Relaxed surfaces of N4Zr3 (I-43d)

Miller indices refer to the conventional cell with roughly a = 6.8 Å. A slab's termination, or an adsorbate's site, needn't be the most stable one. Unless it was free, the lattice is the bulk crystal's, which may come from another functional.

A (100) slab (32 N and 24 Zr atoms), relaxed in r2SCAN with the first 21 atoms held:
56
Lattice="6.7763 0 0 0 6.7763 0 0 0 28.5526" pbc="T T F"
Zr 0.847 0 12.143
Zr 5.929 3.388 12.143
N 1.255 4.643 12.582
N 5.521 5.521 12.582
Zr 3.388 5.082 12.99
N 2.949 0.439 13.398
N 3.827 2.949 13.398
Zr 5.082 0.847 13.837
Zr 1.694 2.541 13.837
N 0.439 0.439 14.276
N 6.337 2.949 14.276
Zr 0 5.082 14.684
N 2.133 4.643 15.092
N 4.643 5.521 15.092
Zr 2.541 0 15.531
Zr 4.235 3.388 15.531
N 4.643 1.255 15.97
N 2.133 2.133 15.97
Zr 0 1.694 16.378
N 6.337 3.827 16.786
N 0.439 6.337 16.786
N 5.905 2.732 7.72
Zr 6.594 4.537 8.028
N 1.977 4.727 8.396
N 4.666 5.246 8.401
Zr 3.866 3.19 8.619
Zr 2.632 6.736 8.89
N 2.014 2.018 9.105
N 4.456 1.086 9.372
Zr 6.592 1.731 9.474
N 0.379 6.448 9.955
N 6.451 3.799 10.108
Zr 5.115 5.857 10.342
Zr 1.714 4.207 10.457
N 3.851 3.697 10.786
N 2.89 6.229 10.936
Zr 3.411 1.639 11.31
N 5.529 1.29 11.806
N 1.311 2.104 11.795
Zr 5.103 5.925 17.147
Zr 1.688 4.275 17.151
N 2.957 6.294 17.65
N 3.815 3.863 17.664
Zr 3.366 1.687 17.891
N 5.468 1.304 18.446
N 1.281 2.115 18.453
Zr 6.032 3.472 18.986
Zr 0.704 6.715 19.12
N 5.471 5.61 19.444
N 1.278 4.544 19.491
Zr 3.387 5.095 19.545
N 2.771 0.401 20.18
N 4.025 2.999 20.223
Zr 4.888 1.037 20.426
Zr 1.857 2.379 20.43
N 0.078 1.456 20.857

A (100) slab (32 N and 24 Zr atoms), relaxed in r2SCAN:
56
Lattice="6.7763 0 0 0 6.7763 0 0 0 28.5526" pbc="T T F"
Zr 5.475 0.624 7.661
N 5.798 2.738 7.84
N 0.512 0.062 7.973
Zr 6.75 4.544 8.43
N 4.728 5.414 8.586
N 2.074 4.578 8.857
Zr 3.926 3.283 9.049
Zr 2.493 6.655 9.167
N 4.634 1.084 9.584
N 2.147 1.998 9.663
Zr 0.061 1.643 10.09
N 6.446 3.769 10.422
N 0.436 6.323 10.557
Zr 5.105 5.834 10.788
Zr 1.726 4.221 10.958
N 3.906 3.73 11.154
N 2.951 6.26 11.291
Zr 3.406 1.62 11.661
N 5.525 1.258 12.134
N 1.283 2.108 12.16
Zr 5.92 3.353 12.571
Zr 0.844 6.753 12.603
N 5.514 5.485 12.962
N 1.278 4.631 13.073
Zr 3.427 5.126 13.461
N 3.824 2.979 13.808
N 2.959 0.437 13.852
Zr 5.115 0.854 14.3
Zr 1.727 2.534 14.253
N 0.436 0.409 14.745
N 6.347 2.951 14.701
Zr 0.039 5.038 15.092
N 4.666 5.533 15.479
N 2.125 4.68 15.591
Zr 4.232 3.412 15.949
Zr 2.532 0.035 15.981
N 4.671 1.28 16.393
N 2.137 2.13 16.419
Zr 0.018 1.768 16.891
N 6.339 3.905 17.262
N 0.518 6.435 17.399
Zr 5.114 5.943 17.595
Zr 1.717 4.33 17.764
N 3.824 3.842 17.995
N 3.058 6.395 18.131
Zr 3.449 1.745 18.463
N 5.535 1.39 18.889
N 1.246 2.304 18.968
Zr 5.881 3.509 19.386
Zr 0.538 0.106 19.503
N 5.462 5.586 19.696
N 1.34 4.75 19.966
Zr 3.362 5.62 20.122
N 3.9 3.326 20.58
N 2.409 0.65 20.712
Zr 2.087 2.764 20.891

A (100) slab (32 N and 24 Zr atoms), relaxed in r2SCAN with the first 21 atoms held:
56
Lattice="6.7763 0 0 0 6.7763 0 0 0 28.1446" pbc="T T F"
Zr 2.541 0 11.735
Zr 4.235 3.388 11.735
N 4.643 1.255 12.174
N 2.133 2.133 12.174
Zr 0 1.694 12.582
N 6.337 3.827 12.99
N 0.439 6.337 12.99
Zr 1.694 4.235 13.429
Zr 5.082 5.929 13.429
N 3.827 3.827 13.868
N 2.949 6.337 13.868
Zr 3.388 1.694 14.276
N 5.521 1.255 14.684
N 1.255 2.133 14.684
Zr 0.847 0 15.123
Zr 5.929 3.388 15.123
N 1.255 4.643 15.562
N 5.521 5.521 15.562
Zr 3.388 5.082 15.97
N 2.949 0.439 16.378
N 3.827 2.949 16.378
Zr 3.388 1.694 7.751
N 5.472 1.392 7.951
N 1.305 1.996 7.951
Zr 6.236 3.405 8.344
Zr 0.541 6.76 8.344
N 1.292 4.706 8.728
N 5.484 5.458 8.728
Zr 3.388 5.082 9.242
N 3.02 0.444 9.563
N 3.756 2.945 9.563
Zr 5.065 0.893 10.036
Zr 1.711 2.496 10.036
N 0.474 0.416 10.428
N 6.302 2.972 10.428
Zr 0 5.082 10.885
N 2.136 4.652 11.295
N 4.64 5.513 11.295
Zr 5.051 0.871 16.777
Zr 1.725 2.517 16.777
N 0.407 0.463 17.204
N 6.369 2.925 17.204
Zr 0 5.082 17.554
N 2.114 4.689 18.077
N 4.662 5.475 18.077
Zr 2.652 0.091 18.687
Zr 4.124 3.297 18.687
N 4.695 1.194 18.982
N 2.081 2.194 18.982
Zr 0 1.694 19.138
N 6.262 3.772 19.732
N 0.514 6.392 19.732
Zr 1.543 4.42 20.054
Zr 5.234 5.744 20.054
N 3.627 4.401 20.574
N 3.149 5.764 20.574

A (211) slab (32 N and 24 Zr atoms), relaxed in r2SCAN with the first 22 atoms held:
56
Lattice="5.8684 0 0 0 9.5831 0 0 0 25.7578" pbc="T T F"
Zr 0.489 0.599 10.971
Zr 3.423 4.193 10.971
N 1.703 5.412 11.65
N 4.637 8.962 11.65
Zr 5.379 6.588 11.662
Zr 2.445 7.786 11.662
Zr 3.423 1.198 12.008
Zr 0.489 3.594 12.008
N 1.703 0 12.725
N 4.637 4.792 12.725
N 5.615 1.775 13.033
N 2.681 3.017 13.033
N 0.76 7.187 13.391
N 3.695 7.187 13.391
Zr 2.445 5.391 13.737
Zr 5.379 8.984 13.737
N 3.659 0.621 14.416
Zr 1.467 1.797 14.429
Zr 4.401 2.995 14.429
N 0.725 4.171 14.416
Zr 5.379 5.989 14.774
Zr 2.445 8.385 14.774
N 2.351 1.459 7.685
N 5.285 3.333 7.685
N 5.824 6.902 7.995
N 2.89 7.472 7.995
Zr 4.614 5.199 8.248
Zr 1.68 9.176 8.248
Zr 4.126 1.911 8.653
Zr 1.192 2.881 8.653
N 5.664 0.479 8.861
N 2.73 4.312 8.861
Zr 1.613 6.212 9.133
Zr 4.548 8.162 9.133
N 5.584 4.821 10.078
N 2.65 9.553 10.078
N 3.676 6.586 10.39
N 0.742 7.789 10.39
N 1.699 2.425 10.714
N 4.633 2.367 10.714
N 0.739 0.06 15.532
N 3.673 4.731 15.532
N 1.732 6.514 15.822
N 4.666 7.86 15.822
Zr 4.3 0.455 16.587
N 2.758 2.335 16.596
N 5.692 2.456 16.596
Zr 1.365 4.336 16.587
Zr 3.373 6.685 17.166
Zr 0.438 7.69 17.166
N 5.478 5.589 17.292
N 2.544 8.785 17.292
Zr 1.268 0.957 17.414
Zr 4.202 3.835 17.414
N 2.654 4.994 18.135
N 5.588 9.381 18.135

A (321) slab (48 N and 36 Zr atoms), relaxed in r2SCAN with the first 29 atoms held:
84
Lattice="5.8684 0 0 -1.9561 14.6385 0 0 0 26.8049" pbc="T T F"
Zr 1.467 13.724 11.583
Zr 0.489 1.438 12.036
N 1.703 3.291 12.028
N -0.253 12.412 12.061
Zr -0.489 4.444 12.262
Zr 0.489 8.103 12.262
N -1.196 9.933 12.262
N 1.738 9.933 12.262
Zr 2.445 5.62 12.489
N 4.637 6.777 12.698
N 3.659 14.097 12.698
N 2.681 0.677 12.933
Zr 3.423 11.632 12.941
N 4.637 2.479 12.966
Zr 3.423 8.496 13.394
Zr 0.489 10.848 13.847
N 1.703 12.702 13.839
N 1.703 7.184 13.872
Zr 2.445 2.875 14.073
N 0.76 4.705 14.073
N 3.695 4.705 14.073
Zr -0.489 13.854 14.073
Zr 4.401 0.392 14.3
N 0.725 1.549 14.51
N -0.253 8.869 14.51
N 2.681 10.088 14.744
Zr -0.489 6.404 14.752
N -1.232 11.889 14.777
Zr 5.379 3.268 15.205
N 4.913 2.02 7.746
N 3.532 13.749 8.37
Zr 4.358 3.848 8.562
N -0.216 5.551 8.65
Zr 3.847 0.282 8.658
Zr 2.634 11.861 8.691
N 2.729 6.123 8.75
Zr 0.661 1.671 8.945
N 2.466 2.827 8.997
N 1.898 9.814 9.075
Zr 1.42 7.691 9.283
N -1.313 11.178 9.402
N 0.897 12.925 9.394
Zr 1.448 4.679 9.623
Zr 4.392 6.548 10.093
N -0.271 3.078 10.203
N -0.378 8.454 10.199
Zr -1.283 13.34 10.256
N 1.786 0.571 10.449
N 4.678 0.604 10.478
Zr 3.47 9.684 10.546
Zr 0.416 10.784 10.47
N 3.655 4.69 10.934
N 2.774 12.028 10.916
Zr 3.359 2.335 11.089
N 2.627 7.725 11.083
N 0.718 5.911 11.212
N 3.732 1.972 15.609
Zr 2.407 5.535 15.615
N 3.641 7.42 15.732
Zr 1.507 8.585 15.828
Zr 2.619 12.181 15.754
N 0.654 14.094 15.995
N 1.667 3.506 16.26
N 3.638 14.081 16.303
Zr 4.458 9.483 16.397
N 0.79 6.611 16.502
N 0.826 10.813 16.477
N 4.675 4.844 16.571
Zr 1.125 1.259 16.682
Zr -0.388 12.506 16.999
N 3.7 11.283 17.452
Zr 3.858 0.03 17.587
Zr 3.434 3.199 17.566
N 5.428 2.359 17.677
Zr 4.216 6.667 17.8
N -0.271 8.54 17.812
Zr 0.481 4.373 17.909
N 2.641 8.674 17.898
N 2.533 1.465 18.22
N 2.483 5.392 18.161
Zr 1.947 10.703 18.25
N 1.226 12.778 18.332
Zr 1.181 7.22 18.539
N -0.284 5.855 19.126

A (110) slab (48 N and 36 Zr atoms), relaxed in r2SCAN:
84
Lattice="6.7763 0 0 0 9.5831 0 0 0 29.3747" pbc="T T F"
Zr 6.081 3.271 7.642
N 4.879 7.304 8.049
N 1.188 2.579 8.05
Zr 0.134 6.978 8.214
Zr 3.214 1.973 8.456
N 3.794 4.011 8.549
N 5.371 1.688 8.665
N 2.101 6.379 8.726
N 6.378 4.826 8.843
N 0.319 8.92 8.762
Zr 1.696 4.383 9.35
Zr 4.895 8.96 9.291
N 2.848 0.137 9.381
Zr 4.299 5.913 9.432
Zr 0.663 1.09 9.753
Zr 1.818 7.824 10.389
N 2.932 2.48 10.51
N 6.466 7.144 10.464
Zr 5.091 3.035 10.623
N 3.903 7.784 10.956
N 5.485 0.656 11.092
N 0.379 3.105 11.088
N 2.076 5.4 11.182
N 4.661 4.868 11.495
N 1.201 0.016 11.666
Zr 3.318 0.657 11.689
Zr 6.742 5.463 11.799
Zr 5.979 8.441 12.187
Zr 2.499 3.623 12.319
Zr 3.451 6.545 12.691
Zr 0.018 1.807 12.885
N 4.655 2.449 12.875
N 1.335 7.203 12.882
N 5.54 6.57 13.419
N 3.828 8.977 13.444
N 2.13 1.762 13.478
N 0.458 4.181 13.558
N 3.017 4.802 14.049
N 6.332 0.006 14.085
Zr 1.707 8.97 14.066
Zr 5.092 4.191 14.22
Zr 4.254 1.198 14.687
Zr 1.01 5.989 14.687
Zr 5.092 7.787 15.155
N 6.332 2.39 15.29
Zr 1.707 3.009 15.308
N 3.017 7.177 15.325
N 0.458 7.798 15.816
N 2.13 0.634 15.897
N 3.828 3.002 15.931
N 5.54 5.409 15.956
Zr 0.018 0.588 16.49
N 1.335 4.776 16.492
N 4.655 9.53 16.5
Zr 3.451 5.434 16.683
Zr 2.499 8.356 17.056
Zr 5.979 3.538 17.187
Zr 6.742 6.515 17.575
Zr 3.318 1.739 17.686
N 1.201 2.38 17.708
N 4.661 7.11 17.879
N 2.076 6.579 18.193
N 5.485 1.74 18.283
N 0.379 8.874 18.287
N 3.903 4.195 18.418
Zr 5.091 8.944 18.751
N 6.466 4.835 18.911
N 2.932 9.499 18.865
Zr 1.818 4.155 18.986
Zr 0.663 1.306 19.621
Zr 4.299 6.066 19.943
N 2.848 2.259 19.994
Zr 1.696 7.596 20.025
Zr 4.895 3.019 20.084
N 6.378 7.152 20.532
N 0.319 3.059 20.613
N 2.101 5.599 20.649
N 5.371 0.708 20.71
N 3.794 7.968 20.825
Zr 3.214 0.423 20.919
Zr 0.134 5.001 21.161
N 4.879 4.675 21.326
N 1.188 9.4 21.325
Zr 6.081 8.708 21.732

A (310) slab (40 N and 30 Zr atoms), relaxed in r2SCAN with the first 26 atoms held:
70
Lattice="6.7763 0 0 -3.3881 10.7143 0 0 0 25.4562" pbc="T T F"
N 2.949 2.421 10.734
Zr 0.847 3.75 10.714
N -2.133 7.778 10.734
Zr 5.082 1.875 10.982
N 0.439 5.912 10.972
Zr 3.388 9.911 10.982
N -1.255 10.159 11.528
Zr 2.541 6.964 11.786
N 5.521 3.77 12.044
Zr 1.694 1.339 12.589
Zr 3.388 4.018 12.589
N 0.439 8.016 12.599
N 6.337 0.794 12.838
N 4.643 6.151 12.838
N 1.255 3.492 12.877
N 2.949 8.849 12.877
Zr 0.847 10.179 12.857
N 3.827 1.627 13.115
Zr 0 5.625 13.125
Zr -1.694 8.304 13.125
N 2.133 5.873 13.67
Zr -0.847 2.679 13.929
N -1.255 10.198 14.187
N 3.827 3.73 14.742
Zr 1.694 7.768 14.732
Zr 3.388 10.446 14.732
Zr -0.935 5.089 7.734
N 2.006 1.75 7.921
N 3.884 5.921 8.116
Zr 0.024 2.104 8.315
N 1.161 4.161 8.483
N 4.66 1.333 8.597
N -0.316 6.749 8.639
Zr -2.235 8.05 8.642
N -0.378 9.345 8.643
Zr 1.629 10.034 8.557
Zr 3.264 3.226 8.72
N -3.028 10.086 8.798
Zr 1.847 6.071 8.955
N 5.445 3.815 9.322
Zr 2.366 0.468 9.456
N 2.154 8.047 9.844
N 0.373 1.63 10.396
Zr -1.716 5.589 10.547
Zr 0.087 8.258 10.456
N 2.946 5.103 10.699
N 1.311 10.428 10.716
Zr 4.233 5.897 14.933
N 1.138 1.816 15.001
N -0.477 4.542 15.037
N -0.479 7.172 15.011
N 1.321 9.901 14.997
Zr 3.326 1.275 15.291
N 3.766 8.056 15.334
Zr 1.733 3.998 15.383
N 5.428 1.607 15.963
N 2.159 5.955 16.235
Zr -1.097 8.998 16.305
Zr 4.937 3.503 16.723
Zr 0.08 6.099 16.839
N 2.832 2.805 16.913
N -3.096 10.103 17.008
N 2.947 0.132 17.06
Zr 1.549 10.24 17.14
Zr 1.015 1.73 17.151
N 4.675 5.914 17.217
N 1.085 8.232 17.181
Zr 3.177 7.476 17.309
N 0.183 3.676 17.413
N -1.534 7.168 17.767

A (411) slab (56 N and 42 Zr atoms), relaxed in r2SCAN with the first 37 atoms held:
98
Lattice="9.5831 0 0 -4.7916 10.1644 0 0 0 26.4165" pbc="T T F"
N -2.396 8.303 11.315
Zr -0.599 9.6 11.308
N 5.412 1.276 11.493
Zr 3.594 2.541 11.508
N 3.017 6.358 11.493
Zr 7.786 0.565 11.707
N 4.792 4.392 11.729
N -2.396 5.48 12.114
Zr 5.391 6.776 12.107
N 1.775 3.534 12.292
N 4.171 8.617 12.292
Zr -3.594 9.882 12.306
N 0 1.568 12.528
Zr 1.797 7.906 12.506
N 7.187 2.656 12.912
Zr -0.599 3.953 12.905
N 3.017 0.711 13.09
N 0.621 5.793 13.09
Zr -1.198 7.059 13.105
Zr 2.995 5.082 13.304
N 0 8.909 13.326
Zr 5.391 1.129 13.704
N 2.396 9.997 13.711
N 4.171 2.97 13.889
Zr 5.989 4.235 13.903
N -3.017 8.052 13.889
Zr 1.797 2.259 14.103
N 4.792 6.086 14.125
N 2.396 7.174 14.51
Zr 4.193 8.47 14.502
N 0.621 0.146 14.687
Zr 8.385 1.412 14.702
N -1.775 5.229 14.687
N 0 3.262 14.924
Zr -1.797 9.6 14.902
N 2.396 4.351 15.308
Zr 0.599 5.647 15.301
N 1.592 0.127 7.717
N -0.765 6.092 8.211
N 2.543 9.508 8.202
Zr 9.178 0.539 8.296
N -1.504 7.288 8.257
N 0.453 2.497 8.419
Zr -1.048 3.992 8.55
Zr 2.806 1.807 8.63
Zr 0.548 7.805 8.788
N 2.292 6.552 9.002
Zr -2.676 8.947 9.073
N -0.579 9.744 9.127
Zr 6.028 0.649 9.204
N 6.614 4.571 9.198
N 4.772 2.6 9.274
Zr 4.349 4.887 9.603
N 2.475 3.686 9.782
N 7.777 1.816 9.861
N 5.32 6.89 9.9
Zr 3.502 8.054 9.863
N 4.86 9.997 10.132
Zr -1.932 6.242 10.157
N 2.417 0.998 10.514
Zr 0.622 2.349 10.564
N -0.528 4.215 10.591
Zr 1.384 5.422 10.567
Zr 6.555 3.274 10.831
N 0.028 7.234 10.835
N 1.793 9.215 10.768
Zr 1.231 8.795 15.45
N 6.58 2.388 15.617
N -0.612 7.53 15.584
N 4.754 0.389 15.712
Zr -2.91 6.756 15.656
Zr 4.126 2.77 16.065
N 2.37 1.478 16.217
Zr 3.626 5.935 16.21
N 3.02 9.713 16.371
N 5.324 4.63 16.453
N 4.845 7.682 16.481
Zr 1.122 3.137 16.894
Zr -1.777 4.115 16.874
Zr 0.445 0.026 16.977
N -0.572 1.894 17.133
N 1.824 6.856 17.077
N -2.385 8.991 17.226
Zr 6.766 1.402 17.439
N 0.152 4.957 17.488
Zr 3.888 0.268 17.708
N -2.362 6.225 17.736
Zr -0.503 7.258 17.69
N 2.882 3.916 17.912
N 4.77 2.089 18.027
Zr 2.785 8.476 18.104
N 0.764 9.257 18.062
Zr 5.663 7.547 18.444
N 6.967 3.294 18.487
Zr 5.115 4.181 18.467
Zr 1.959 5.496 18.708
N 3.994 6.282 18.802
N 4.596 9.279 18.779
